Relaxed structures from a DFT study of interstitial Ge in SiGe (F-43m)

They can include metastable forms and reference structures, such as a clean host or a free molecule. Learned potentials proposed many of the starting structures, and made any amorphous part.

A periodic cell (Ge109Si108, charge +2), relaxed in HSE06:
217
Lattice="-0.0001 0 -16.6403 16.6402 0 0.0001 0 -16.6402 0" pbc="T T T"
Ge 11.081 -16.634 -16.632
Ge 2.784 -13.851 -16.63
Ge 8.321 -13.862 -16.636
Ge 13.809 -13.807 -16.582
Ge 5.552 -11.088 -16.637
Ge 11.085 -11.083 -16.632
Ge 16.636 -11.078 -16.631
Ge 2.778 -8.32 -16.635
Ge 8.326 -8.323 -16.635
Ge 13.865 -8.319 -16.636
Ge 0.006 -5.56 -16.634
Ge 5.57 -5.568 -16.629
Ge 11.091 -5.55 -16.637
Ge 8.323 -2.775 -16.635
Ge 13.854 -2.781 -16.63
Ge 5.563 -0.003 -16.634
Ge 16.616 -16.614 -16.547
Ge 2.893 -2.89 -16.521
Si 12.462 -15.259 -15.233
Si 1.412 -15.221 -15.221
Si 6.939 -15.248 -15.246
Si 4.171 -12.468 -15.242
Si 9.705 -12.477 -15.249
Si 15.262 -12.459 -15.233
Si 1.392 -9.701 -15.246
Si 6.938 -9.705 -15.249
Si 12.479 -9.703 -15.249
Si 4.166 -6.939 -15.248
Si 9.708 -6.935 -15.249
Si 15.251 -6.937 -15.246
Si 1.377 -4.196 -15.214
Si 6.942 -4.163 -15.248
Si 12.471 -4.168 -15.242
Si 4.199 -1.375 -15.214
Si 9.704 -1.389 -15.246
Si 15.224 -1.41 -15.221
Ge 5.551 -13.864 -13.862
Ge 11.085 -13.859 -13.855
Ge 2.776 -11.088 -13.861
Ge 8.321 -11.091 -13.862
Ge 13.862 -11.082 -13.855
Ge 0.001 -8.319 -13.861
Ge 5.552 -8.322 -13.861
Ge 11.094 -8.319 -13.862
Ge 8.325 -5.549 -13.861
Ge 13.866 -5.549 -13.862
Ge 0.006 -2.777 -13.851
Ge 11.091 -2.774 -13.861
Ge 2.78 -0.003 -13.851
Ge 8.322 0.001 -13.861
Ge 13.857 -16.634 -13.848
Ge 16.637 -13.854 -13.848
Ge 2.784 -5.568 -13.843
Ge 5.57 -2.782 -13.843
Si 9.704 -15.252 -12.475
Si 15.253 -15.251 -12.472
Si 4.167 -15.248 -12.474
Si 1.392 -12.471 -12.472
Si 6.937 -12.477 -12.477
Si 12.479 -12.476 -12.475
Si 4.165 -9.705 -12.476
Si 9.708 -9.705 -12.478
Si 15.254 -9.701 -12.475
Si 1.388 -6.944 -12.467
Si 6.937 -6.934 -12.477
Si 12.479 -6.934 -12.477
Si 4.166 -4.163 -12.472
Si 9.708 -4.162 -12.476
Si 15.251 -4.165 -12.474
Si 1.389 -1.387 -12.47
Si 6.947 -1.385 -12.467
Si 12.473 -1.39 -12.472
Ge 0.001 -16.638 -11.091
Ge 2.778 -13.862 -11.092
Ge 8.321 -13.863 -11.092
Ge 13.865 -13.862 -11.091
Ge 0.001 -11.087 -11.091
Ge 5.551 -11.091 -11.092
Ge 11.093 -11.09 -11.091
Ge 2.779 -8.323 -11.087
Ge 8.322 -8.319 -11.091
Ge 13.866 -8.319 -11.092
Ge 0.001 -5.549 -11.092
Ge 5.552 -5.549 -11.089
Ge 11.094 -5.548 -11.092
Ge 2.778 -2.775 -11.09
Ge 8.326 -2.776 -11.087
Ge 13.865 -2.775 -11.092
Ge 5.552 0.001 -11.092
Ge 11.09 0.002 -11.091
Si 1.389 -15.25 -9.712
Si 6.939 -15.252 -9.71
Si 12.474 -15.248 -9.711
Si 4.165 -12.477 -9.708
Si 9.706 -12.476 -9.708
Si 15.25 -12.472 -9.711
Si 1.388 -9.703 -9.707
Si 6.936 -9.705 -9.706
Si 12.479 -9.703 -9.708
Si 4.165 -6.935 -9.706
Si 9.708 -6.933 -9.706
Si 15.254 -6.936 -9.71
Si 1.392 -4.165 -9.71
Si 6.938 -4.162 -9.706
Si 12.479 -4.162 -9.708
Si 4.168 -1.389 -9.71
Si 9.706 -1.386 -9.707
Si 15.253 -1.386 -9.712
Ge 2.782 -16.634 -8.333
Ge 0.005 -13.856 -8.333
Ge 5.559 -13.859 -8.328
Ge 11.09 -13.863 -8.323
Ge 2.782 -11.083 -8.328
Ge 8.322 -11.09 -8.321
Ge 13.866 -11.088 -8.323
Ge 0.001 -8.319 -8.324
Ge 5.551 -8.319 -8.32
Ge 11.093 -8.319 -8.321
Ge 13.862 -5.556 -8.328
Ge 2.776 -5.55 -8.323
Ge 8.321 -5.548 -8.32
Ge 5.552 -2.774 -8.323
Ge 11.085 -2.779 -8.328
Ge 16.636 -2.779 -8.333
Ge 8.322 0.002 -8.324
Ge 13.859 -0.003 -8.333
Si 4.181 -15.259 -6.952
Si 15.229 -15.226 -6.964
Si 1.381 -12.458 -6.952
Si 15.262 -4.178 -6.952
Si 1.409 -1.407 -6.962
Si 12.461 -1.378 -6.952
Si 9.703 -15.248 -6.939
Si 6.938 -12.476 -6.934
Si 12.471 -12.468 -6.943
Si 4.165 -9.703 -6.934
Si 9.706 -9.703 -6.935
Si 15.25 -9.7 -6.939
Si 1.392 -6.939 -6.94
Si 6.937 -6.934 -6.934
Si 12.479 -6.935 -6.934
Si 4.171 -4.168 -6.943
Si 9.705 -4.162 -6.934
Si 6.942 -1.39 -6.94
Ge 5.565 -16.634 -5.556
Ge 16.638 -16.635 -5.625
Ge 13.856 -13.853 -5.557
Ge 2.832 -13.807 -5.604
Ge 0.005 -11.077 -5.554
Ge 5.559 -11.082 -5.552
Ge 11.085 -5.556 -5.552
Ge 16.637 -5.563 -5.556
Ge 2.784 -2.781 -5.56
Ge 13.809 -2.829 -5.604
Ge 11.08 -0.003 -5.554
Ge 8.322 -13.862 -5.548
Ge 11.09 -11.088 -5.548
Ge 2.778 -8.319 -5.548
Ge 8.321 -8.319 -5.548
Ge 13.865 -8.32 -5.548
Ge 5.551 -5.549 -5.547
Ge 8.321 -2.775 -5.548
Si 6.942 -15.251 -4.16
Si 1.426 -15.195 -4.216
Si 12.45 -15.226 -4.185
Si 4.181 -12.459 -4.152
Si 9.703 -12.472 -4.163
Si 15.229 -12.447 -4.185
Si 1.389 -9.699 -4.161
Si 6.939 -9.701 -4.159
Si 12.474 -9.7 -4.163
Si 4.167 -6.937 -4.163
Si 9.704 -6.936 -4.159
Si 15.253 -6.939 -4.16
Si 1.412 -4.189 -4.189
Si 6.939 -4.165 -4.163
Si 12.462 -4.178 -4.152
Si 4.192 -1.41 -4.189
Si 9.702 -1.386 -4.161
Si 15.197 -1.423 -4.216
Ge 2.866 -16.614 -2.797
Ge 8.322 -16.638 -2.772
Ge 13.789 -16.635 -2.775
Ge 5.565 -13.854 -2.777
Ge 11.08 -13.856 -2.768
Ge 16.638 -13.786 -2.775
Ge 2.782 -11.078 -2.777
Ge 8.322 -11.087 -2.772
Ge 13.859 -11.077 -2.768
Ge 0.001 -8.32 -2.773
Ge 5.552 -8.319 -2.772
Ge 11.09 -8.319 -2.772
Ge 2.78 -5.56 -2.768
Ge 13.857 -5.563 -2.776
Ge 8.322 -5.549 -2.772
Ge 16.616 -2.863 -2.797
Ge 5.563 -2.777 -2.768
Ge 11.081 -2.779 -2.777
Si 0.024 -0.021 -2.75
Si 9.702 -15.25 -1.384
Si 4.192 -15.221 -1.361
Si 6.942 -12.471 -1.381
Si 12.461 -12.458 -1.392
Si 1.409 -12.449 -1.364
Si 4.168 -9.701 -1.382
Si 9.706 -9.703 -1.385
Si 15.253 -9.699 -1.384
Si 1.389 -6.941 -1.384
Si 6.947 -6.944 -1.385
Si 12.473 -6.939 -1.381
Si 4.199 -4.196 -1.396
Si 9.704 -4.165 -1.382
Si 15.224 -4.189 -1.361
Si 6.943 -1.387 -1.384
Si 12.452 -1.407 -1.364
Si 15.198 -15.195 -1.347
Ge 1.476 -1.474 -1.297

A periodic cell (Ge109Si108, charge +1, net moment 1 μB), relaxed in HSE06:
217
Lattice="-0.0001 0 -16.6403 16.6402 0 0.0001 0 -16.6402 0" pbc="T T T"
Si 12.478 -15.252 -15.255
Si 9.711 -12.474 -15.251
Si 15.231 -12.458 -15.257
Si 1.385 -9.705 -15.255
Si 6.939 -9.703 -15.251
Si 12.474 -9.701 -15.252
Si 4.162 -6.936 -15.255
Si 9.713 -6.94 -15.252
Si 15.247 -6.938 -15.251
Si 6.956 -4.183 -15.257
Si 12.476 -4.167 -15.251
Si 9.709 -1.389 -15.255
Si 6.947 -15.233 -15.234
Si 4.181 -12.467 -15.235
Si 1.366 -4.174 -15.234
Si 15.239 -1.408 -15.235
Si 1.356 -15.224 -15.136
Si 4.191 -1.418 -15.135
Ge 13.86 -16.636 -13.865
Ge 11.095 -13.864 -13.867
Ge 2.769 -11.087 -13.866
Ge 8.322 -11.091 -13.864
Ge 13.854 -11.081 -13.862
Ge 5.549 -8.319 -13.867
Ge 11.093 -8.32 -13.863
Ge 16.637 -8.322 -13.867
Ge 2.777 -5.554 -13.865
Ge 8.333 -5.56 -13.862
Ge 13.864 -5.549 -13.864
Ge 11.092 -2.777 -13.867
Ge 8.327 -0.004 -13.865
Ge 5.545 -13.869 -13.845
Ge 16.578 -13.805 -13.808
Ge 0.001 -2.772 -13.845
Ge 5.61 -2.836 -13.808
Ge 2.773 0 -13.702
Si 9.709 -15.251 -12.482
Si 15.232 -15.257 -12.458
Si 1.39 -12.459 -12.458
Si 6.938 -12.475 -12.474
Si 12.477 -12.477 -12.478
Si 4.162 -9.705 -12.482
Si 9.708 -9.706 -12.477
Si 15.25 -9.704 -12.478
Si 1.384 -6.936 -12.482
Si 6.936 -6.937 -12.478
Si 12.479 -6.935 -12.477
Si 4.156 -4.182 -12.458
Si 9.71 -4.163 -12.478
Si 15.248 -4.165 -12.474
Si 6.955 -1.383 -12.458
Si 12.478 -1.389 -12.482
Si 4.187 -15.226 -12.4
Si 1.359 -1.414 -12.4
Ge 16.616 -16.633 -11.062
Ge 8.325 -13.866 -11.093
Ge 13.854 -13.862 -11.082
Ge 2.766 -13.843 -11.062
Ge 5.548 -11.089 -11.093
Ge 11.093 -11.092 -11.091
Ge 16.635 -11.081 -11.082
Ge 2.773 -8.32 -11.099
Ge 8.322 -8.321 -11.091
Ge 13.865 -8.32 -11.091
Ge -0.001 -5.552 -11.093
Ge 5.552 -5.56 -11.082
Ge 11.094 -5.549 -11.091
Ge 2.78 -2.797 -11.062
Ge 8.333 -2.779 -11.082
Ge 13.862 -2.774 -11.093
Ge 5.57 -0.007 -11.062
Ge 11.093 0 -11.099
Si 6.952 -15.251 -9.694
Si 12.469 -15.253 -9.707
Si 1.382 -15.249 -9.696
Si 4.163 -12.461 -9.694
Si 9.708 -12.479 -9.706
Si 15.251 -12.478 -9.705
Si 1.386 -9.696 -9.708
Si 6.935 -9.706 -9.706
Si 12.48 -9.707 -9.705
Si 4.16 -6.945 -9.708
Si 9.707 -6.934 -9.705
Si 15.252 -6.935 -9.706
Si 1.384 -4.179 -9.694
Si 6.936 -4.163 -9.705
Si 12.479 -4.162 -9.706
Si 4.164 -1.391 -9.696
Si 9.718 -1.387 -9.707
Si 15.234 -1.39 -9.694
Ge 5.552 -13.862 -8.324
Ge 11.093 -13.865 -8.32
Ge 16.635 -13.861 -8.316
Ge 2.773 -11.074 -8.32
Ge 8.321 -11.092 -8.321
Ge 13.865 -11.092 -8.319
Ge 5.549 -8.32 -8.32
Ge 11.093 -8.32 -8.32
Ge 16.638 -8.32 -8.32
Ge 2.773 -5.567 -8.32
Ge 8.321 -5.548 -8.318
Ge 13.865 -5.548 -8.321
Ge 5.552 -2.779 -8.316
Ge 11.093 -2.776 -8.32
Ge 16.635 -2.779 -8.324
Ge 2.773 0 -8.32
Ge 8.34 0 -8.32
Ge 13.847 0 -8.32
Si 9.718 -15.253 -6.933
Si 15.234 -15.251 -6.946
Si 4.164 -15.249 -6.945
Si 1.384 -12.461 -6.946
Si 6.936 -12.478 -6.935
Si 12.479 -12.479 -6.934
Si 4.16 -9.696 -6.933
Si 9.707 -9.707 -6.935
Si 15.252 -9.706 -6.935
Si 1.386 -6.945 -6.933
Si 6.935 -6.935 -6.934
Si 12.48 -6.934 -6.935
Si 4.163 -4.179 -6.946
Si 9.708 -4.162 -6.934
Si 15.251 -4.163 -6.935
Si 1.382 -1.391 -6.945
Si 6.952 -1.39 -6.946
Si 12.469 -1.387 -6.933
Ge 5.57 -16.633 -5.578
Ge 8.333 -13.861 -5.558
Ge 2.78 -13.843 -5.578
Ge 5.552 -11.081 -5.558
Ge 16.635 -5.56 -5.558
Ge 2.766 -2.797 -5.578
Ge 13.854 -2.779 -5.558
Ge 16.616 -0.007 -5.578
Ge 13.862 -13.866 -5.547
Ge -0.001 -11.089 -5.547
Ge 11.094 -11.092 -5.549
Ge 2.773 -8.32 -5.541
Ge 8.322 -8.32 -5.549
Ge 13.865 -8.321 -5.549
Ge 5.548 -5.552 -5.547
Ge 11.093 -5.549 -5.549
Ge 8.325 -2.774 -5.547
Ge 11.093 0 -5.541
Si 6.955 -15.257 -4.182
Si 12.478 -15.251 -4.158
Si 1.359 -15.226 -4.241
Si 4.156 -12.459 -4.182
Si 9.71 -12.477 -4.162
Si 15.248 -12.475 -4.166
Si 1.384 -9.705 -4.158
Si 6.936 -9.704 -4.162
Si 12.479 -9.706 -4.163
Si 4.163 -6.936 -4.158
Si 9.708 -6.935 -4.163
Si 15.25 -6.937 -4.162
Si 1.39 -4.182 -4.182
Si 6.938 -4.165 -4.166
Si 12.477 -4.163 -4.162
Si 4.188 -1.414 -4.24
Si 9.709 -1.389 -4.158
Si 15.232 -1.383 -4.182
Ge 2.773 0 -2.939
Ge 8.327 -16.636 -2.775
Ge 0.002 -13.869 -2.795
Ge 11.092 -13.864 -2.773
Ge 5.609 -13.805 -2.832
Ge 2.777 -11.087 -2.775
Ge 8.333 -11.081 -2.778
Ge 13.864 -11.091 -2.776
Ge 5.549 -8.322 -2.773
Ge 11.093 -8.32 -2.777
Ge 16.637 -8.319 -2.773
Ge 2.769 -5.554 -2.775
Ge 13.853 -5.56 -2.778
Ge 8.322 -5.549 -2.776
Ge 5.545 -2.772 -2.795
Ge 11.095 -2.776 -2.773
Ge 16.577 -2.836 -2.833
Ge 13.86 -0.004 -2.775
Si 4.191 -15.224 -1.504
Si 1.355 -1.418 -1.505
Si 9.709 -15.252 -1.385
Si 15.24 -15.233 -1.406
Si 1.366 -12.467 -1.406
Si 6.956 -12.458 -1.383
Si 12.476 -12.474 -1.389
Si 4.162 -9.705 -1.385
Si 9.713 -9.701 -1.388
Si 15.247 -9.703 -1.389
Si 1.385 -6.936 -1.385
Si 6.94 -6.938 -1.39
Si 12.474 -6.94 -1.388
Si 4.181 -4.174 -1.406
Si 9.711 -4.167 -1.39
Si 15.23 -4.183 -1.383
Si 6.947 -1.408 -1.406
Si 12.478 -1.389 -1.385
Ge 8.328 -13.859 0
Ge 13.859 -13.86 0.001
Ge 2.773 -13.814 0
Ge 5.554 -11.086 0
Ge 11.093 -11.089 0
Ge 16.633 -11.086 0.001
Ge 2.773 -8.32 0
Ge 8.325 -8.32 0
Ge 13.862 -8.32 0
Ge 5.554 -5.555 0
Ge 11.093 -5.552 0
Ge 16.633 -5.555 0
Ge 2.773 -2.828 0
Ge 8.328 -2.781 0.001
Ge 13.859 -2.781 0
Ge 2.774 -0.003 0
Ge 5.601 0 0
Ge 11.093 0 0
Ge 16.586 0 0

A periodic cell (Ge109Si108, charge +1, net moment 1 μB), relaxed in HSE06:
217
Lattice="-0.0001 0 -16.6403 16.6402 0 0.0001 0 -16.6402 0" pbc="T T T"
Ge 11.084 -16.633 -16.636
Ge 13.847 -13.852 -16.633
Ge 2.952 -2.887 -16.617
Ge 13.824 -2.753 -16.611
Ge 16.487 -16.488 -16.487
Si 6.945 -15.244 -15.253
Si 4.163 -12.478 -15.252
Si 9.699 -12.468 -15.254
Si 15.253 -12.478 -15.254
Si 1.389 -9.711 -15.254
Si 6.933 -9.708 -15.257
Si 12.48 -9.709 -15.254
Si 4.165 -6.939 -15.257
Si 9.709 -6.941 -15.255
Si 6.944 -4.17 -15.261
Si 9.704 -1.388 -15.253
Si 1.403 -15.225 -15.215
Si 12.451 -15.233 -15.246
Si 15.248 -6.95 -15.249
Si 1.369 -4.166 -15.239
Si 12.46 -4.171 -15.236
Si 4.197 -1.359 -15.25
Si 15.112 -1.31 -15.112
Ge 5.548 -13.867 -13.87
Ge 11.075 -13.849 -13.861
Ge 2.773 -11.095 -13.866
Ge 8.314 -11.089 -13.866
Ge 13.866 -11.093 -13.867
Ge 0.004 -8.327 -13.865
Ge 5.547 -8.324 -13.869
Ge 11.095 -8.324 -13.867
Ge 2.787 -5.554 -13.855
Ge 8.324 -5.554 -13.868
Ge 13.865 -5.554 -13.866
Ge 5.558 -2.783 -13.869
Ge 11.08 -2.773 -13.856
Ge 2.772 -0.011 -13.861
Ge 8.322 0.001 -13.867
Ge 16.633 -13.852 -13.848
Ge 16.61 -2.753 -13.824
Ge 13.749 -16.579 -13.75
Si 4.166 -15.257 -12.484
Si 9.7 -15.25 -12.477
Si 15.246 -15.233 -12.452
Si 1.387 -12.474 -12.471
Si 6.932 -12.479 -12.481
Si 12.478 -12.475 -12.478
Si 4.162 -9.708 -12.483
Si 9.706 -9.708 -12.481
Si 15.254 -9.709 -12.48
Si 1.388 -6.939 -12.48
Si 6.935 -6.939 -12.485
Si 12.479 -6.939 -12.479
Si 4.168 -4.161 -12.478
Si 9.702 -4.168 -12.477
Si 15.236 -4.171 -12.461
Si 1.387 -1.383 -12.461
Si 6.939 -1.389 -12.482
Si 12.421 -1.394 -12.422
Ge 11.061 -16.631 -11.061
Ge 16.636 -16.634 -11.084
Ge 2.776 -13.87 -11.099
Ge 8.317 -13.863 -11.094
Ge 13.86 -13.849 -11.076
Ge -0.001 -11.092 -11.093
Ge 5.548 -11.092 -11.097
Ge 11.092 -11.091 -11.093
Ge 2.777 -8.322 -11.097
Ge 8.322 -8.322 -11.096
Ge 13.867 -8.324 -11.095
Ge 0.002 -5.554 -11.092
Ge 5.555 -5.551 -11.098
Ge 11.094 -5.551 -11.094
Ge 2.779 -2.779 -11.091
Ge 8.321 -2.777 -11.094
Ge 13.856 -2.773 -11.08
Ge 5.551 -0.003 -11.098
Si 6.936 -15.255 -9.712
Si 1.39 -15.25 -9.707
Si 12.476 -15.25 -9.701
Si 4.164 -12.482 -9.716
Si 9.708 -12.48 -9.708
Si 15.253 -12.468 -9.7
Si 1.391 -9.712 -9.719
Si 6.937 -9.709 -9.711
Si 12.481 -9.708 -9.707
Si 4.167 -6.936 -9.715
Si 9.708 -6.937 -9.709
Si 15.254 -6.941 -9.709
Si 1.39 -4.166 -9.71
Si 6.939 -4.166 -9.712
Si 12.476 -4.168 -9.703
Si 4.166 -1.389 -9.711
Si 9.695 -1.391 -9.696
Si 15.252 -1.388 -9.705
Ge 8.325 -16.637 -8.326
Ge 0.003 -13.86 -8.326
Ge 5.551 -13.865 -8.33
Ge 11.094 -13.863 -8.317
Ge 2.779 -11.093 -8.334
Ge 8.323 -11.094 -8.324
Ge 13.866 -11.089 -8.315
Ge 0.001 -8.339 -8.337
Ge 5.552 -8.322 -8.327
Ge 11.096 -8.322 -8.322
Ge 2.78 -5.553 -8.329
Ge 13.867 -5.554 -8.324
Ge 8.324 -5.55 -8.325
Ge 0.003 -2.779 -8.328
Ge 5.557 -2.777 -8.331
Ge 11.093 -2.777 -8.321
Ge 2.781 0.001 -8.328
Ge 13.867 0.001 -8.322
Si 1.399 -6.967 -6.966
Si 6.957 -1.394 -6.958
Si 4.17 -15.253 -6.946
Si 9.711 -15.255 -6.936
Si 15.253 -15.244 -6.945
Si 1.39 -12.47 -6.948
Si 6.94 -12.485 -6.94
Si 12.481 -12.479 -6.932
Si 4.169 -9.715 -6.945
Si 9.711 -9.709 -6.937
Si 15.256 -9.708 -6.933
Si 6.939 -6.938 -6.94
Si 12.484 -6.939 -6.935
Si 4.174 -4.166 -6.948
Si 9.712 -4.166 -6.939
Si 15.26 -4.17 -6.944
Si 1.395 -1.392 -6.95
Si 12.482 -1.389 -6.939
Ge 0.011 -16.632 -5.577
Ge 5.593 -16.635 -5.593
Ge 8.329 -13.865 -5.552
Ge 2.786 -13.849 -5.571
Ge 0.003 -11.096 -5.551
Ge 5.556 -11.097 -5.557
Ge 2.78 -8.336 -5.56
Ge 8.326 -8.322 -5.552
Ge 0.002 -5.597 -5.597
Ge 5.554 -5.552 -5.554
Ge 11.097 -5.551 -5.555
Ge 2.795 -2.767 -5.568
Ge 8.331 -2.777 -5.557
Ge 13.869 -2.783 -5.559
Ge 11.097 -0.004 -5.551
Ge 13.869 -13.867 -5.549
Ge 11.097 -11.092 -5.548
Ge 13.869 -8.324 -5.548
Si 6.945 -15.253 -4.17
Si 12.483 -15.257 -4.166
Si 1.37 -15.215 -4.202
Si 4.166 -12.475 -4.167
Si 9.715 -12.482 -4.165
Si 15.252 -12.478 -4.163
Si 1.39 -9.712 -4.167
Si 6.945 -9.715 -4.17
Si 12.483 -9.708 -4.162
Si 4.176 -6.958 -4.176
Si 9.714 -6.936 -4.167
Si 15.257 -6.939 -4.165
Si 1.439 -4.245 -4.246
Si 6.948 -4.166 -4.174
Si 12.478 -4.161 -4.168
Si 4.217 -1.373 -4.218
Si 9.71 -1.389 -4.167
Si 15.25 -1.359 -4.197
Ge 16.617 -2.887 -2.953
Ge 2.9 -16.503 -2.9
Ge 0.001 -13.859 -2.772
Ge 11.098 -13.87 -2.776
Ge 5.57 -13.849 -2.786
Ge 2.778 -11.094 -2.778
Ge 8.334 -11.093 -2.779
Ge 13.865 -11.095 -2.774
Ge -0.001 -8.33 -2.782
Ge 5.559 -8.336 -2.781
Ge 11.097 -8.322 -2.777
Ge 2.784 -5.589 -2.784
Ge 8.329 -5.553 -2.78
Ge 13.854 -5.554 -2.787
Ge 5.567 -2.767 -2.795
Ge 11.091 -2.779 -2.779
Ge 8.328 0.001 -2.781
Ge 13.861 -0.011 -2.773
Si 1.916 -1.751 -1.916
Si 4.201 -15.215 -1.37
Si 9.707 -15.25 -1.39
Si 15.214 -15.225 -1.404
Si 1.388 -12.475 -1.389
Si 6.947 -12.47 -1.39
Si 12.471 -12.474 -1.388
Si 4.166 -9.712 -1.391
Si 9.718 -9.712 -1.391
Si 15.253 -9.711 -1.389
Si 1.39 -6.958 -1.39
Si 6.966 -6.967 -1.4
Si 12.479 -6.939 -1.388
Si 4.246 -4.245 -1.44
Si 9.71 -4.166 -1.391
Si 15.239 -4.166 -1.37
Si 6.949 -1.392 -1.395
Si 12.46 -1.383 -1.387
Ge 0.266 -2.258 -0.266
Ge 5.576 -16.632 -0.012
Ge 2.772 -13.859 -0.001
Ge 8.326 -13.86 -0.004
Ge 0 -11.093 0
Ge 5.55 -11.096 -0.003
Ge 11.093 -11.092 0.001
Ge 2.781 -8.33 0.001
Ge 8.337 -8.339 -0.001
Ge 13.865 -8.327 -0.004
Ge 0.001 -5.579 -0.001
Ge 5.596 -5.597 -0.002
Ge 11.091 -5.554 -0.003
Ge 8.327 -2.779 -0.003
